Relaxed crystal structures

YRh2 (Fd-3m), relaxed in PBE:
{"group": "Fd-3m", "origin": 2, "cell": {"a": 7.547}, "sites": [["Y", "8b", 0.375, 0.375, 0.375], ["Rh", "16c", 0, 0, 0]]}

YRh5 (P6/mmm), relaxed in PBE:
{"group": "P6/mmm", "cell": {"a": 5.219, "c": 4.325}, "sites": [["Y", "1a", 0, 0, 0], ["Rh", "2c", "1/3", "2/3", 0], ["Rh", "3g", 0.5, 0, 0.5]]}

Y7Rh3 (P63mc), relaxed in PBE:
{"group": "P6_3mc", "cell": {"a": 9.836, "c": 6.22}, "sites": [["Y", "2b", "1/3", "2/3", 0.03], ["Y", "6c", 0.1241, 0.8759, 0.236], ["Y", "6c", 0.5416, 0.4584, 0.0461], ["Rh", "6c", 0.8105, 0.1895, 0.3086]]}

YRh3 (R-3m), relaxed in PBE:
{"group": "R-3m", "cell": {"a": 5.261, "c": 26.215}, "sites": [["Y", "3a", 0, 0, 0], ["Y", "6c", 0, 0, 0.1388], ["Rh", "3b", 0, 0, 0.5], ["Rh", "6c", 0, 0, 0.3329], ["Rh", "18h", 0.5, 0.5, 0.0824]]}

YRh5 (F-43m), relaxed in PBE:
{"group": "F-43m", "cell": {"a": 7.342}, "sites": [["Y", "4a", 0, 0, 0], ["Rh", "4c", 0.25, 0.25, 0.25], ["Rh", "16e", 0.6244, 0.6244, 0.6244]]}

YRh8 (I4/mmm), relaxed in PBE:
{"group": "I4/mmm", "cell": {"a": 8.383, "c": 3.908}, "sites": [["Y", "2a", 0, 0, 0], ["Rh", "8h", 0.323, 0.323, 0], ["Rh", "8i", 0.3377, 0, 0]]}

YRh3 (Pm-3m), relaxed in PBE:
{"group": "Pm-3m", "cell": {"a": 4.044}, "sites": [["Y", "1a", 0, 0, 0], ["Rh", "3c", 0, 0.5, 0.5]]}

Y3Rh (Pnma), relaxed in PBE:
{"group": "Pnma", "cell": {"a": 7.181, "b": 9.529, "c": 6.356}, "sites": [["Y", "4c", 0.0368, 0.25, 0.8619], ["Y", "8d", 0.1766, 0.0645, 0.3266], ["Rh", "4c", 0.8835, 0.25, 0.4475]]}
